Relaxed structures from a DFT study of the aqueous oxidation of the Si-Si bond of Si(SiH3)2(OH)-SiH3 (a cluster model of silicon) by HO2⁻; 1 further explicit water, multistep oxidation

They can include metastable forms and fragments. Learned potentials proposed many of the starting structures.

The reactants' complex (13 H, 4 O and 4 Si atoms, charge -1, singlet), relaxed in B3LYP-D4 in a continuum of water:
21
pbc="F F F"
O 0.285 1.382 0.153
Si 0.548 -0.115 -0.405
Si 2.8 -0.794 -0.219
Si -0.024 -0.365 -2.682
Si -0.704 -1.767 0.733
O -1.997 2.515 -0.143
O -2.763 1.739 0.813
O -0.658 1.738 2.59
H -2.181 1.752 1.616
H 3.264 -0.804 1.199
H 2.991 -2.171 -0.757
H 3.719 0.109 -0.97
H 0.767 0.543 -3.562
H -1.464 -0.062 -2.926
H 0.221 -1.76 -3.148
H -2.172 -1.612 0.523
H -0.469 -1.722 2.205
H -0.334 -3.135 0.268
H -1.08 2.052 -0.125
H -0.173 1.554 1.728
H -0.576 0.924 3.11

The products' complex (13 H, 4 O and 4 Si atoms, charge -1, singlet), relaxed in B3LYP-D4 in a continuum of water:
21
pbc="F F F"
O 1.215 0.394 -0.512
Si -0.037 0.42 0.61
Si 1.011 -0.062 2.672
Si -0.817 2.65 0.562
Si 1.573 -0.378 -1.917
O -1.185 -0.633 0.253
O -2.539 -0.286 -1.994
O -0.566 -3.203 0.23
H 0.183 -3.276 -0.379
H 0.042 -0.012 3.805
H 1.614 -1.426 2.669
H 2.104 0.901 2.992
H 0.258 3.632 0.889
H -1.345 3.012 -0.786
H -1.92 2.873 1.541
H 1.638 -1.848 -1.714
H 2.893 0.109 -2.384
H 0.55 -0.09 -2.955
H -0.791 -2.223 0.234
H -2.017 -0.413 -1.145
H -1.863 -0.141 -2.673

An intermediate (13 H, 4 O and 4 Si atoms, charge -1, singlet), relaxed in B3LYP-D4 in a continuum of water:
21
pbc="F F F"
O 0.244 1.802 -1.541
Si 0.088 0.31 -0.518
Si -2.275 0.434 -0.578
Si 1.268 -1.003 -2.081
Si 1.314 1.421 1.158
O -0.216 -1.209 0.604
O 1.045 -1.799 1.057
O -1.509 -0.759 2.939
H -0.1 1.715 -2.443
H -2.745 1.644 0.16
H -2.722 0.624 -1.991
H -3.055 -0.718 -0.041
H 0.755 -0.751 -3.462
H 1.206 -2.48 -1.874
H 2.718 -0.644 -2.127
H 2.763 1.525 0.81
H 1.248 0.792 2.508
H 0.842 2.828 1.329
H 1.074 -2.629 0.55
H -1.023 -0.913 2.086
H -0.919 -0.19 3.454

An intermediate (13 H, 4 O and 4 Si atoms, charge -1, singlet), relaxed in B3LYP-D4 in a continuum of water:
21
pbc="F F F"
O -0.956 1.535 -0.486
Si 0.334 0.455 -0.44
Si 2.199 1.527 0.531
Si 0.922 0.034 -2.675
Si 0.091 -1.584 0.693
O -2.602 -1.388 -0.129
O -1.795 -1.358 1.084
O -2.423 1.126 1.796
H -1.516 1.526 0.329
H 2.156 1.492 2.022
H 2.262 2.964 0.135
H 3.488 0.904 0.116
H -0.225 -0.531 -3.441
H 2.037 -0.951 -2.737
H 1.372 1.258 -3.397
H 1.637 -1.776 0.488
H 0.177 -1.607 2.192
H -0.268 -2.825 -0.067
H -2.738 -2.341 -0.268
H -1.944 1.378 2.6
H -2.208 0.159 1.654
